Relaxed structures from a DFT study of CH2NH2 adsorbed on Ni(111)

They can include metastable forms and reference structures, such as a clean host or a free molecule. Learned potentials proposed many of the starting structures, and made any amorphous part.

A slab (CH4NNi64, net moment 38.8 μB), relaxed in rev-vdW-DF2 with the first 32 atoms held:
70
Lattice="9.8909 0 0 -4.9455 8.5658 0 0 0 22.5" pbc="T T F"
Ni 0 0 6
Ni 2.473 0 6
Ni 4.946 0 6
Ni 7.418 0 6
Ni -1.236 2.141 6
Ni 1.236 2.141 6
Ni 3.709 2.141 6
Ni 6.182 2.141 6
Ni -2.473 4.283 6
Ni 0 4.283 6
Ni 2.473 4.283 6
Ni 4.946 4.283 6
Ni -3.709 6.424 6
Ni -1.236 6.424 6
Ni 1.236 6.424 6
Ni 3.709 6.424 6
Ni 0 1.428 8.019
Ni 2.473 1.428 8.019
Ni 4.946 1.428 8.019
Ni 7.418 1.428 8.019
Ni -1.236 3.569 8.019
Ni 1.236 3.569 8.019
Ni 3.709 3.569 8.019
Ni 6.182 3.569 8.019
Ni -2.473 5.71 8.019
Ni 0 5.71 8.019
Ni 2.473 5.71 8.019
Ni 4.946 5.71 8.019
Ni -3.709 7.852 8.019
Ni -1.236 7.852 8.019
Ni 1.236 7.852 8.019
Ni 3.709 7.852 8.019
Ni 1.245 0.711 10.023
Ni 3.712 0.73 10.049
Ni 6.185 0.708 10.023
Ni 8.661 0.71 10.031
Ni 0.006 2.857 10.023
Ni 4.946 2.855 10.041
Ni 7.425 2.855 10.023
Ni -1.235 4.998 10.024
Ni 1.252 4.988 10.048
Ni 6.17 4.986 10.049
Ni -2.47 7.137 10.03
Ni 0 7.136 10.024
Ni 2.475 7.133 10.023
Ni 4.952 7.132 10.023
Ni 2.481 2.86 10.05
Ni 3.71 4.987 10.05
Ni 2.477 0 12.026
Ni -1.227 2.136 12.028
Ni 1.216 2.115 12.001
Ni 6.231 2.113 12.004
Ni -2.459 4.28 12.024
Ni -0.021 4.282 12.016
Ni -3.707 6.421 12.026
Ni -1.239 6.426 12.029
Ni 1.227 6.443 12.016
Ni 3.721 6.455 12.001
Ni -4.936 8.56 12.03
Ni 0.01 8.557 12.024
Ni 2.483 8.561 12.028
Ni 3.745 2.144 12.108
Ni 2.426 4.31 12.126
Ni 4.963 4.252 12.106
C 4.023 3.385 13.764
N 2.773 4.105 14.042
H 4.012 2.366 14.205
H 4.899 3.92 14.189
H 2.06 3.543 14.515
H 2.901 5.002 14.519

A slab (CH4NNi64, net moment 38.6 μB), relaxed in rev-vdW-DF2 with the first 32 atoms held:
70
Lattice="9.8909 0 0 -4.9455 8.5658 0 0 0 22.5" pbc="T T F"
Ni 0 0 6
Ni 2.473 0 6
Ni 4.946 0 6
Ni 7.418 0 6
Ni -1.236 2.141 6
Ni 1.236 2.141 6
Ni 3.709 2.141 6
Ni 6.182 2.141 6
Ni -2.473 4.283 6
Ni 0 4.283 6
Ni 2.473 4.283 6
Ni 4.946 4.283 6
Ni -3.709 6.424 6
Ni -1.236 6.424 6
Ni 1.236 6.424 6
Ni 3.709 6.424 6
Ni 0 1.428 8.019
Ni 2.473 1.428 8.019
Ni 4.946 1.428 8.019
Ni 7.418 1.428 8.019
Ni -1.236 3.569 8.019
Ni 1.236 3.569 8.019
Ni 3.709 3.569 8.019
Ni 6.182 3.569 8.019
Ni -2.473 5.71 8.019
Ni 0 5.71 8.019
Ni 2.473 5.71 8.019
Ni 4.946 5.71 8.019
Ni -3.709 7.852 8.019
Ni -1.236 7.852 8.019
Ni 1.236 7.852 8.019
Ni 3.709 7.852 8.019
Ni 1.242 0.712 10.021
Ni 3.725 0.703 10.046
Ni 8.655 0.716 10.026
Ni 2.477 2.849 10.026
Ni 0 2.856 10.028
Ni 4.952 2.851 10.028
Ni 7.422 2.855 10.031
Ni -1.23 5.011 10.049
Ni 1.238 4.993 10.019
Ni 3.715 4.995 10.031
Ni 6.19 4.995 10.029
Ni -2.455 7.13 10.041
Ni 2.477 7.138 10.023
Ni 4.954 7.138 10.03
Ni 6.171 0.701 10.058
Ni -0.001 7.141 10.051
Ni 2.436 0.012 11.994
Ni 9.888 0.003 12.027
Ni -1.234 2.143 12.03
Ni 1.235 2.145 12.027
Ni 3.706 2.158 12.014
Ni 6.189 2.15 12.026
Ni -2.466 4.286 12.027
Ni 0.007 4.277 12.018
Ni 2.482 4.276 12.026
Ni 4.952 4.282 12.029
Ni 1.277 6.397 11.992
Ni 3.722 6.421 12.03
Ni 6.179 6.42 12.02
Ni 2.497 8.563 12.018
Ni -1.225 6.439 12.18
Ni 0.005 8.564 12.161
C -0.958 6.946 14.042
N -0.209 8.212 14.086
H 4.219 0.416 14.522
H -0.386 6.135 14.512
H -1.948 7.059 14.504
H 0.715 8.127 14.52

A slab (CH4NNi64, net moment 38.8 μB), relaxed in rev-vdW-DF2 with the first 32 atoms held:
70
Lattice="9.8909 0 0 -4.9455 8.5658 0 0 0 22.5" pbc="T T F"
Ni 0 0 6
Ni 2.473 0 6
Ni 4.946 0 6
Ni 7.418 0 6
Ni -1.236 2.141 6
Ni 1.236 2.141 6
Ni 3.709 2.141 6
Ni 6.182 2.141 6
Ni -2.473 4.283 6
Ni 0 4.283 6
Ni 2.473 4.283 6
Ni 4.946 4.283 6
Ni -3.709 6.424 6
Ni -1.236 6.424 6
Ni 1.236 6.424 6
Ni 3.709 6.424 6
Ni 0 1.428 8.019
Ni 2.473 1.428 8.019
Ni 4.946 1.428 8.019
Ni 7.418 1.428 8.019
Ni -1.236 3.569 8.019
Ni 1.236 3.569 8.019
Ni 3.709 3.569 8.019
Ni 6.182 3.569 8.019
Ni -2.473 5.71 8.019
Ni 0 5.71 8.019
Ni 2.473 5.71 8.019
Ni 4.946 5.71 8.019
Ni -3.709 7.852 8.019
Ni -1.236 7.852 8.019
Ni 1.236 7.852 8.019
Ni 3.709 7.852 8.019
Ni 1.238 0.712 10.026
Ni 3.716 0.711 10.031
Ni 6.191 0.714 10.03
Ni 8.661 0.711 10.022
Ni 0.005 2.866 10.045
Ni 2.478 2.854 10.028
Ni 4.953 2.855 10.029
Ni 7.425 2.868 10.04
Ni 3.716 4.992 10.031
Ni -2.471 7.133 10.019
Ni 0.007 7.133 10.024
Ni 2.479 7.13 10.026
Ni 4.952 7.13 10.028
Ni -1.23 4.986 10.051
Ni 1.226 4.985 10.058
Ni 6.203 4.986 10.05
Ni 2.476 0.004 12.026
Ni 4.955 0.004 12.03
Ni 1.256 2.123 12.014
Ni 3.718 2.139 12.03
Ni 6.182 2.135 12.02
Ni 8.653 2.098 11.992
Ni 2.491 4.277 12.026
Ni 4.956 4.279 12.029
Ni -3.707 6.426 12.019
Ni 1.25 6.437 12.017
Ni 3.716 6.42 12.03
Ni -1.236 6.464 11.991
Ni -4.938 8.556 12.027
Ni 2.479 8.555 12.027
Ni -2.448 4.279 12.181
Ni 0.009 4.279 12.162
C -1.871 4.269 14.044
N -0.399 4.255 14.086
H -0.01 3.408 14.512
H 7.605 3.369 14.516
H 0.008 5.082 14.531
H -2.266 5.183 14.508
